Relaxed structures: P63/mmc Mg(10-10) on I4/m Nb4N5(100)

7 cells of Mg(10-10) on 4 of Nb4N5(100), with [1-216] along [01-2]; the film is strained by +1.7% and +0.2% in the plane and −0.6% along its normal. The learned potential PET-MAD placed the film on the substrate, for up to three pairs of terminations. DFT then relaxed up to 6 Å on each side of the interface, with the rest of the substrate held and the rest of the film rigid, and the same atoms of each slab alone.

The interface (Mg70N80Nb64), relaxed in r2SCAN+rVV10:
214
Lattice="8.5503 6.8657 0 -8.5503 6.8657 0 0 0 38.4" pbc="T T F"
N -2.133 2.17 6.513
N 2.142 2.171 6.513
N -2.133 9.036 6.513
N 2.142 9.036 6.513
Nb 0.006 2.217 6.736
Nb -4.269 9.083 6.736
Nb 0.006 9.083 6.736
Nb 4.281 9.083 6.736
N -4.269 4.155 7.119
N 0.006 4.155 7.119
N 4.281 4.155 7.119
N 0.006 11.021 7.119
Nb -2.133 4.077 7.471
Nb 2.142 4.077 7.471
Nb -2.133 10.942 7.471
Nb 2.142 10.942 7.471
N -6.408 6.172 7.817
N -2.133 6.172 7.817
N 2.142 6.172 7.817
N 6.417 6.172 7.817
Nb -4.271 6.048 8.027
Nb 0.004 6.048 8.027
Nb 4.279 6.048 8.027
Nb 0.004 12.914 8.027
N 0.006 1.389 8.558
Nb -6.409 8.209 8.567
Nb -2.134 8.209 8.567
Nb 2.142 8.209 8.567
Nb 6.417 8.209 8.567
N -4.269 8.255 8.558
N 0.006 8.255 8.558
N 4.281 8.255 8.558
N -2.136 3.418 9.282
N 2.139 3.418 9.282
N -2.136 10.284 9.282
N 2.139 10.284 9.282
N -4.272 5.466 9.921
N 0.003 5.466 9.921
N 4.278 5.466 9.921
N 0.003 12.331 9.921
Nb -6.41 5.496 10.027
Nb -2.135 5.496 10.027
Nb 2.14 5.496 10.027
Nb 6.415 5.496 10.027
Nb 0.001 0.708 10.702
N -6.412 7.515 10.684
N -2.137 7.515 10.684
N 2.138 7.515 10.684
N 6.413 7.515 10.684
Nb -4.274 7.574 10.702
Nb 0.001 7.574 10.702
Nb 4.276 7.574 10.702
Nb -2.135 2.698 11.238
Nb 2.14 2.699 11.238
Nb -2.135 9.564 11.238
Nb 2.14 9.564 11.238
N 0.001 2.772 11.382
N -4.274 9.638 11.382
N 0.001 9.638 11.382
N 4.276 9.638 11.382
Nb -4.275 4.917 11.976
Nb 0 4.917 11.976
Nb 4.275 4.917 11.976
Nb 0 11.782 11.976
N -2.138 4.756 12.062
N 2.138 4.756 12.062
N -2.138 11.622 12.062
N 2.138 11.622 12.062
N 0 0 12.697
N -4.275 6.866 12.697
N 0 6.866 12.697
N 4.275 6.866 12.697
N -2.138 2.109 13.332
N 2.138 2.109 13.332
N -2.138 8.975 13.332
N 2.138 8.975 13.332
Nb 0 1.949 13.418
Nb -4.275 8.814 13.418
Nb 0 8.814 13.418
Nb 4.275 8.814 13.418
N -4.275 4.068 14.02
N 0 4.068 14.02
N 4.275 4.068 14.02
N 0 10.934 14.02
Nb -2.146 4.187 14.149
Nb 2.14 4.181 14.145
Nb -2.128 11.05 14.142
Nb 2.136 11.052 14.142
Nb -4.266 6.159 14.667
Nb 0.009 6.164 14.695
Nb 4.259 6.171 14.669
Nb -0.004 13.038 14.675
N -6.41 6.219 14.804
N -2.132 6.212 14.823
N 2.135 6.229 14.791
N 6.405 6.226 14.795
Nb -6.435 8.313 15.43
Nb -2.156 8.323 15.431
Nb 2.16 8.319 15.44
Nb 6.433 8.312 15.43
N -0.001 1.383 15.472
N -4.293 8.245 15.454
N 0 8.262 15.453
N 4.294 8.251 15.46
N -2.138 3.424 16.093
N 2.13 3.428 16.087
N -2.134 10.302 16.082
N 2.147 10.302 16.084
Nb -6.419 5.369 16.842
Nb 2.15 5.365 16.829
Nb 6.409 5.373 16.83
N 0.009 5.539 16.806
N -4.275 5.551 16.806
N 4.277 5.563 16.774
N -0.008 12.426 16.793
Nb -2.134 5.357 16.868
Nb -0.003 7.656 17.443
Nb 0.012 0.781 17.522
N 6.404 7.529 17.539
Nb -4.245 7.672 17.482
Nb 4.24 7.655 17.493
N -6.398 7.506 17.554
N -2.123 7.501 17.557
N 2.117 7.51 17.555
Nb -2.122 2.823 18.046
Nb 2.106 2.792 18.015
Nb -2.149 9.656 18.009
Nb 2.162 9.671 18.022
N 0 2.721 18.408
N -4.292 9.56 18.393
N 0.001 9.566 18.375
N 4.288 9.588 18.381
Nb -0.024 4.831 18.734
Nb 4.292 4.759 18.689
Nb -4.269 4.851 18.736
Nb 0.013 11.634 18.707
N 2.137 4.764 18.958
N -2.129 11.633 18.954
N 2.147 11.644 18.99
N -2.144 4.768 19.071
N -4.253 6.786 19.479
N 4.263 6.823 19.529
N 0.001 6.752 19.624
Mg 2.119 6.79 19.618
Mg 6.398 6.836 19.602
N -0.016 13.698 19.574
Mg -6.386 6.795 19.656
Mg -2.13 6.799 19.694
Mg 0.067 8.715 20.37
Mg 4.191 8.805 20.395
Mg 0.046 1.925 20.46
Mg -4.282 8.61 20.497
Mg 2.324 3.959 20.915
Mg -2.197 10.711 20.886
Mg 2.058 10.864 21.006
Mg -2.167 3.953 21.096
Mg 4.289 6.038 21.478
Mg -0.062 12.875 21.532
Mg 0.138 6.041 22.042
Mg -5.946 7.001 22.918
Mg -4.495 4.085 23.119
Mg 5.514 8.179 23.107
Mg 2.165 8.412 23.185
Mg -1.017 9.019 23.159
Mg 1.199 3.02 23.29
Mg 6.349 5.164 23.417
Mg -2.835 6.612 23.727
Mg -4.158 9.567 23.703
Mg 3.038 5.526 24.023
Mg 0.964 11.318 23.987
Mg -0.304 0.614 24.127
Mg -1.564 3.776 24.091
Mg 0.833 4.581 25.843
Mg -5.275 5.562 25.843
Mg 5.719 6.542 25.843
Mg -0.389 7.523 25.843
Mg -6.496 8.504 25.843
Mg 4.497 9.485 25.843
Mg -1.61 10.466 25.843
Mg -0.999 2.127 26.727
Mg 3.887 4.089 26.727
Mg -2.221 5.069 26.727
Mg 2.665 7.031 26.727
Mg -3.442 8.012 26.727
Mg 1.444 9.973 26.727
Mg 0.222 12.916 26.727
Mg 1.445 3.112 28.593
Mg -4.662 4.093 28.593
Mg 0.224 6.054 28.593
Mg -5.883 7.035 28.593
Mg 5.11 8.016 28.593
Mg -0.998 8.997 28.593
Mg -2.219 11.939 28.593
Mg -0.389 0.657 29.405
Mg -1.61 3.599 29.405
Mg 3.276 5.561 29.405
Mg -2.832 6.542 29.405
Mg 2.054 8.503 29.405
Mg -4.053 9.484 29.405
Mg 0.833 11.446 29.405
Mg 0.833 4.581 31.354
Mg -5.275 5.562 31.354
Mg 5.718 6.543 31.354
Mg -0.389 7.523 31.354
Mg -6.496 8.504 31.354
Mg 4.497 9.485 31.354
Mg -1.61 10.466 31.354
Mg -0.999 2.128 32.07
Mg 3.887 4.09 32.07
Mg -2.221 5.071 32.07
Mg 2.665 7.032 32.07
Mg -3.442 8.013 32.07
Mg 1.444 9.975 32.07
Mg 0.222 12.917 32.07

The strained slab of P63/mmc Mg(10-10) alone (Mg70), relaxed in r2SCAN+rVV10:
70
Lattice="8.5503 6.8657 0 -8.5503 6.8657 0 0 0 25.6" pbc="T T F"
Mg 2.075 1.665 7.068
Mg 0.852 4.607 7.068
Mg -5.255 5.588 7.069
Mg 5.738 6.569 7.068
Mg -0.369 7.55 7.069
Mg 4.517 9.511 7.069
Mg -1.591 10.492 7.068
Mg -0.98 2.155 7.747
Mg 3.906 4.117 7.748
Mg -2.201 5.098 7.747
Mg 2.684 7.059 7.747
Mg -3.422 8.04 7.747
Mg 1.463 10.002 7.747
Mg 0.241 12.945 7.747
Mg 1.464 3.137 9.727
Mg -4.645 4.117 9.728
Mg 6.349 5.098 9.728
Mg 0.242 6.079 9.728
Mg -5.866 7.059 9.728
Mg 5.128 8.04 9.728
Mg -0.98 9.021 9.728
Mg -0.369 0.684 10.507
Mg -1.59 3.626 10.506
Mg 3.296 5.588 10.507
Mg -2.812 6.569 10.507
Mg 2.074 8.531 10.507
Mg -4.033 9.511 10.507
Mg 0.852 11.473 10.507
Mg 2.073 1.665 12.356
Mg 0.851 4.607 12.356
Mg -5.256 5.588 12.356
Mg 5.737 6.569 12.356
Mg -0.37 7.55 12.356
Mg 4.516 9.511 12.356
Mg -1.592 10.492 12.356
Mg -0.981 2.153 13.24
Mg 3.905 4.115 13.24
Mg -2.202 5.096 13.24
Mg 2.684 7.057 13.24
Mg -3.424 8.038 13.24
Mg 1.462 10 13.24
Mg 0.241 12.942 13.24
Mg 1.464 3.138 15.106
Mg -4.643 4.119 15.106
Mg 6.35 5.1 15.106
Mg 0.243 6.081 15.106
Mg -5.865 7.061 15.106
Mg 5.128 8.042 15.106
Mg -0.979 9.023 15.106
Mg -0.37 0.683 15.918
Mg -1.592 3.626 15.918
Mg 3.294 5.587 15.918
Mg -2.813 6.568 15.918
Mg 2.073 8.53 15.918
Mg -4.035 9.511 15.918
Mg 0.851 11.472 15.918
Mg 2.073 1.665 17.867
Mg 0.851 4.607 17.867
Mg -5.256 5.588 17.867
Mg 5.737 6.569 17.867
Mg -0.37 7.55 17.867
Mg 4.516 9.511 17.867
Mg -1.592 10.492 17.867
Mg -0.981 2.155 18.583
Mg 3.905 4.116 18.583
Mg -2.202 5.097 18.583
Mg 2.684 7.059 18.583
Mg -3.424 8.039 18.583
Mg 1.462 10.001 18.583
Mg 0.241 12.943 18.583

The interface (Mg70N80Nb64), relaxed in r2SCAN+rVV10:
214
Lattice="8.5503 6.8657 0 -8.5503 6.8657 0 0 0 40.32" pbc="T T F"
N 0.006 0.243 7.194
N -4.27 7.109 7.194
N 0.006 7.109 7.194
N 4.281 7.109 7.194
N -2.136 2.215 7.81
N 2.14 2.215 7.81
N -2.136 9.081 7.81
N 2.14 9.081 7.81
Nb 0.001 2.068 7.916
Nb -4.274 8.934 7.916
Nb 0.002 8.934 7.916
Nb 4.277 8.934 7.916
N -4.27 4.16 8.223
N 0.005 4.16 8.223
N 4.28 4.16 8.223
N 0.005 11.026 8.223
Nb -2.135 4.11 8.669
Nb 2.14 4.11 8.669
Nb -2.135 10.976 8.669
Nb 2.14 10.976 8.669
Nb -4.272 6.165 8.758
Nb 0.003 6.165 8.758
Nb 4.279 6.165 8.758
Nb 0.003 13.03 8.758
N -6.41 6.191 9.145
N -2.135 6.191 9.145
N 2.14 6.191 9.145
N 6.415 6.191 9.145
N 0.003 1.345 9.77
N -4.272 8.21 9.77
N 0.003 8.21 9.77
N 4.278 8.21 9.77
Nb -6.41 8.269 9.826
Nb -2.135 8.269 9.826
Nb 2.14 8.269 9.826
Nb 6.415 8.269 9.826
N -2.137 3.462 10.464
N 2.138 3.462 10.464
N -2.137 10.328 10.464
N 2.138 10.327 10.464
N -4.275 5.558 11.123
N 0 5.558 11.123
N 4.276 5.558 11.123
N 0 12.424 11.123
Nb -6.411 5.507 11.261
Nb -2.135 5.507 11.261
Nb 2.14 5.507 11.261
Nb 6.415 5.507 11.261
Nb 0.001 0.711 11.936
N -6.413 7.505 11.931
N -2.138 7.505 11.931
N 2.137 7.505 11.931
N 6.412 7.505 11.931
Nb -4.275 7.577 11.936
Nb 0.001 7.577 11.936
Nb 4.276 7.577 11.936
Nb -2.138 2.712 12.428
Nb 2.138 2.712 12.428
Nb -2.138 9.578 12.428
Nb 2.138 9.578 12.428
N 0 2.798 12.589
N -4.275 9.663 12.589
N 0 9.663 12.589
N 4.275 9.663 12.589
Nb -4.275 4.917 13.191
Nb 0 4.917 13.191
Nb 4.275 4.917 13.191
Nb 0 11.782 13.191
N -2.138 4.756 13.277
N 2.138 4.756 13.277
N -2.138 11.622 13.277
N 2.138 11.622 13.277
N 0 0 13.912
N -4.275 6.866 13.912
N 0 6.866 13.912
N 4.275 6.866 13.912
N -2.138 2.109 14.547
N 2.138 2.109 14.547
N -2.138 8.975 14.547
N 2.138 8.975 14.547
Nb 0 1.949 14.633
Nb -4.275 8.814 14.633
Nb 0 8.814 14.633
Nb 4.275 8.814 14.633
N 4.257 4.069 15.237
N 0.015 10.935 15.235
N -4.255 4.06 15.251
N -0.017 4.059 15.252
Nb -2.134 4.188 15.318
Nb 2.098 4.182 15.318
Nb -2.142 11.048 15.32
Nb 2.178 11.05 15.316
Nb -4.307 6.151 15.843
Nb 0.024 6.152 15.843
Nb 4.307 6.155 15.857
Nb -0.028 13.018 15.856
N -6.437 6.228 16.018
N -2.14 6.209 16.044
N 2.159 6.233 16.014
N 6.415 6.243 16.003
Nb -2.139 8.325 16.647
N 0.004 1.325 16.667
N -4.274 8.176 16.669
N -0.006 8.181 16.663
N 4.273 8.198 16.667
Nb -6.395 8.331 16.652
Nb 2.12 8.333 16.656
Nb 6.415 8.343 16.663
N -2.134 3.442 17.313
N 2.132 3.437 17.297
N -2.137 10.3 17.3
N 2.14 10.306 17.302
Nb -6.407 5.334 18.043
Nb 2.123 5.33 18.031
Nb 6.409 5.325 18.03
N -4.274 5.594 18.046
N 0.004 5.602 18.046
Nb -2.131 5.341 18.079
N 4.273 5.641 18.051
N -0.007 12.5 18.066
Nb 0.006 0.89 18.671
N -6.411 7.505 18.741
N -2.131 7.497 18.729
N 2.134 7.509 18.73
Nb -4.255 7.722 18.715
Nb -0.003 7.72 18.706
Nb 4.252 7.749 18.671
N 6.408 7.537 18.754
Nb 2.113 2.803 19.25
Nb -2.112 2.847 19.289
Nb -2.16 9.644 19.252
Nb 2.151 9.669 19.267
N -4.302 9.554 19.62
N -0.002 9.579 19.587
N 4.295 9.582 19.641
N 0.004 2.706 19.67
Nb -4.268 4.738 19.95
Nb 4.279 4.706 19.935
Nb -0.025 4.757 19.981
Nb 0.015 11.578 19.954
N 2.128 4.827 20.147
N -2.13 11.682 20.143
N 2.152 11.713 20.179
N -2.152 4.869 20.267
Mg 2.095 6.838 20.828
Mg 6.403 6.87 20.828
Mg -6.399 6.865 20.851
Mg -2.091 6.894 20.909
Mg 0.117 8.825 21.68
Mg 4.178 8.969 21.749
Mg 0.007 2.084 21.839
Mg -4.303 8.752 21.792
Mg 2.256 4.157 22.145
Mg -2.163 10.844 22.11
Mg 2.081 11.068 22.241
Mg -2.159 4.222 22.339
Mg 4.274 6.127 22.725
Mg -0.065 12.966 22.797
Mg 0.189 6.067 23.579
Mg -5.88 7.05 24.088
Mg 5.536 8.229 24.332
Mg -4.46 4.157 24.39
Mg -0.969 9.108 24.423
Mg 1.333 3.078 24.569
Mg 2.214 8.506 24.576
Mg 6.37 5.224 24.692
Mg -2.786 6.656 25.021
Mg -4.092 9.604 24.966
Mg -1.509 3.803 25.337
Mg 3.156 5.598 25.337
Mg 0.995 11.431 25.27
Mg -0.252 0.702 25.372
Mg 2.111 1.714 27.104
Mg 0.889 4.656 27.104
Mg -5.218 5.637 27.104
Mg 5.775 6.617 27.104
Mg -0.332 7.598 27.104
Mg 4.553 9.56 27.104
Mg -1.554 10.541 27.104
Mg -0.943 2.202 27.988
Mg 3.943 4.164 27.988
Mg -2.164 5.144 27.988
Mg 2.721 7.106 27.988
Mg -3.386 8.087 27.988
Mg 1.5 10.049 27.988
Mg 0.279 12.991 27.988
Mg 1.502 3.187 29.854
Mg -4.606 4.168 29.854
Mg 6.388 5.148 29.854
Mg 0.28 6.129 29.854
Mg -5.827 7.11 29.854
Mg 5.166 8.091 29.854
Mg -0.941 9.072 29.854
Mg -0.332 0.732 30.666
Mg -1.554 3.674 30.666
Mg 3.332 5.636 30.666
Mg -2.775 6.617 30.666
Mg 2.111 8.578 30.666
Mg -3.997 9.559 30.666
Mg 0.889 11.521 30.666
Mg 2.11 1.714 32.615
Mg 0.889 4.656 32.615
Mg -5.218 5.637 32.615
Mg 5.775 6.618 32.615
Mg -0.332 7.598 32.615
Mg 4.553 9.56 32.615
Mg -1.554 10.541 32.615
Mg -0.943 2.203 33.33
Mg 3.943 4.165 33.33
Mg -2.164 5.146 33.33
Mg 2.721 7.107 33.33
Mg -3.386 8.088 33.33
Mg 1.5 10.05 33.33
Mg 0.279 12.992 33.33

The interface (Mg70N80Nb64), relaxed in r2SCAN+rVV10:
214
Lattice="8.5503 6.8657 0 -8.5503 6.8657 0 0 0 40.32" pbc="T T F"
N -6.412 6.238 7.118
N -2.137 6.238 7.118
N 2.138 6.238 7.118
N 6.413 6.238 7.118
Nb -4.273 6.29 7.329
Nb 0.003 6.29 7.329
Nb 4.278 6.29 7.329
Nb 0.003 13.156 7.329
N -0.001 1.339 7.786
N -4.276 8.204 7.786
N -0.001 8.204 7.786
N 4.274 8.204 7.786
Nb -6.416 8.287 7.992
Nb -2.141 8.287 7.992
Nb 2.134 8.287 7.992
Nb 6.409 8.287 7.992
N -2.137 3.395 8.462
N 2.138 3.395 8.462
N -2.137 10.261 8.462
N 2.138 10.261 8.462
Nb -6.413 5.21 9.059
Nb -2.138 5.21 9.059
Nb 2.137 5.21 9.059
Nb 6.413 5.21 9.059
N -4.274 5.497 9.13
N 0.001 5.497 9.13
N 4.276 5.497 9.13
N 0.001 12.363 9.13
N -6.413 7.494 9.847
N -2.138 7.494 9.847
N 2.138 7.494 9.847
N 6.413 7.494 9.847
Nb 0.001 0.752 9.958
Nb -4.274 7.618 9.958
Nb 0.001 7.618 9.958
Nb 4.276 7.618 9.958
Nb -2.135 2.722 10.529
Nb 2.14 2.722 10.529
Nb -2.135 9.587 10.529
Nb 2.14 9.587 10.529
N 0.001 2.795 10.632
N -4.274 9.661 10.632
N 0.001 9.661 10.632
N 4.276 9.661 10.632
N -2.137 4.788 11.226
N 2.138 4.788 11.226
Nb -4.276 4.924 11.206
Nb -0.001 4.924 11.206
Nb 4.274 4.924 11.206
N -2.137 11.654 11.226
N 2.138 11.654 11.226
Nb -0.001 11.79 11.206
N -0.003 0.005 11.945
N -4.278 6.871 11.945
N -0.003 6.871 11.945
N 4.272 6.871 11.945
N -2.138 2.109 12.568
N 2.138 2.109 12.568
N -2.138 8.975 12.568
N 2.138 8.975 12.568
Nb 0 1.949 12.653
Nb -4.275 8.814 12.653
Nb 0 8.814 12.653
Nb 4.275 8.814 12.653
N -4.275 4.068 13.256
N 0 4.068 13.256
N 4.275 4.068 13.256
N 0 10.934 13.256
Nb -2.138 4.154 13.417
Nb 2.138 4.154 13.417
Nb -2.138 11.019 13.417
Nb 2.138 11.019 13.417
Nb -4.275 6.145 13.881
Nb 0 6.145 13.881
Nb 4.275 6.145 13.881
Nb 0 13.01 13.881
N -6.413 6.231 14.042
N -2.138 6.231 14.042
N 2.138 6.231 14.042
N 6.413 6.231 14.042
Nb -6.413 8.35 14.644
Nb -2.138 8.35 14.644
Nb 2.138 8.35 14.644
Nb 6.413 8.35 14.644
N 0 1.323 14.73
N -4.275 8.189 14.73
N 0 8.189 14.73
N 4.275 8.189 14.73
N -2.131 3.429 15.358
N 2.133 3.417 15.365
N -2.143 10.297 15.35
N 2.137 10.293 15.351
N -4.269 5.543 16.001
N 0.004 5.537 16.028
N 4.265 5.54 16.028
N -0.005 12.406 16.015
Nb -6.414 5.392 16.075
Nb -2.125 5.399 16.092
Nb 2.133 5.368 16.076
Nb 6.402 5.401 16.082
N -6.413 7.512 16.663
N -2.133 7.523 16.67
N 2.136 7.518 16.66
N 6.405 7.525 16.672
Nb -0.002 0.72 16.882
Nb -4.274 7.584 16.875
Nb 0.007 7.587 16.88
Nb 4.262 7.591 16.882
Nb -2.147 9.554 17.339
Nb 2.122 2.649 17.393
Nb -2.139 2.687 17.355
Nb 2.154 9.546 17.367
N -0.015 9.704 17.445
N 4.294 9.707 17.437
N -0.014 2.83 17.481
N -4.274 9.694 17.469
Nb -4.275 5.057 18.105
Nb 4.269 5.061 18.138
N -2.145 11.657 18.142
Nb -0.007 11.905 18.115
N 2.132 4.737 18.17
N -2.132 4.784 18.16
Nb 0.004 5.063 18.15
N 2.137 11.646 18.152
N -4.271 6.845 18.874
N 0.035 6.868 18.888
N 4.24 6.871 18.875
N -0.021 13.709 18.871
Nb 0.056 1.988 19.448
Nb -4.355 8.855 19.425
Nb 0.097 8.891 19.386
Nb 4.192 8.906 19.422
N 2.128 1.9 19.535
N -2.13 8.948 19.472
N 2.125 8.852 19.544
N -2.157 2.096 19.57
Nb 2.129 3.993 20.047
Nb -2.135 4.069 20.032
Nb -2.205 10.905 20.012
Nb 2.187 10.906 20.029
N -0.024 10.992 20.136
N -4.235 4.148 20.151
N -0.009 4.152 20.214
N 4.261 4.158 20.195
Mg -4.253 6.109 20.911
Mg 0.388 6.272 20.892
Mg 3.929 6.251 20.874
Mg -0.026 13.027 20.874
Mg -2.122 8.152 21.471
Mg 6.22 8.242 21.617
Mg -6.381 8.096 21.66
Mg -0.045 10.22 22.135
Mg -4.241 10.259 22.237
Mg 0.031 3.3 22.304
Mg 2.969 8.872 22.47
Mg 6.271 5.454 22.761
Mg -1.814 5.592 22.813
Mg -6.417 5.205 22.877
Mg 2.022 5.527 23.547
Mg -3.17 3.434 24.286
Mg -4.251 6.59 24.404
Mg 0.534 8.268 24.392
Mg 2.775 2.579 24.564
Mg 6.863 7.611 24.612
Mg -0.404 11.45 24.764
Mg -2.451 9.05 25.069
Mg 4.781 4.983 25.335
Mg 3.637 7.849 25.344
Mg -0.084 3.252 25.408
Mg -7.261 6.98 25.377
Mg 2.506 10.761 25.479
Mg -1.304 6.075 25.582
Mg -2.48 2.082 27.24
Mg 2.406 4.044 27.24
Mg -3.701 5.025 27.24
Mg 7.292 6.005 27.24
Mg 1.185 6.986 27.24
Mg -4.923 7.967 27.24
Mg -0.037 9.929 27.24
Mg 0.574 1.59 28.124
Mg -0.648 4.532 28.124
Mg -6.755 5.513 28.124
Mg 4.238 6.494 28.124
Mg -1.869 7.475 28.124
Mg 3.017 9.437 28.124
Mg -3.091 10.417 28.124
Mg 3.019 2.575 29.99
Mg -3.089 3.556 29.99
Mg 1.797 5.517 29.99
Mg -4.31 6.498 29.99
Mg 6.683 7.479 29.99
Mg 0.576 8.46 29.99
Mg -0.646 11.402 29.99
Mg -0.037 3.062 30.802
Mg 4.849 5.024 30.802
Mg -1.258 6.005 30.802
Mg -7.366 6.986 30.802
Mg 3.627 7.966 30.802
Mg -2.48 8.947 30.802
Mg 2.406 10.909 30.802
Mg -2.48 2.082 32.751
Mg 2.406 4.044 32.751
Mg -3.701 5.025 32.751
Mg 7.292 6.006 32.751
Mg 1.184 6.987 32.751
Mg -4.923 7.967 32.751
Mg -0.037 9.929 32.751
Mg 0.574 1.591 33.466
Mg -0.647 4.534 33.466
Mg -6.755 5.514 33.466
Mg 4.238 6.495 33.466
Mg -1.869 7.476 33.466
Mg 3.017 9.438 33.466
Mg -3.09 10.418 33.466
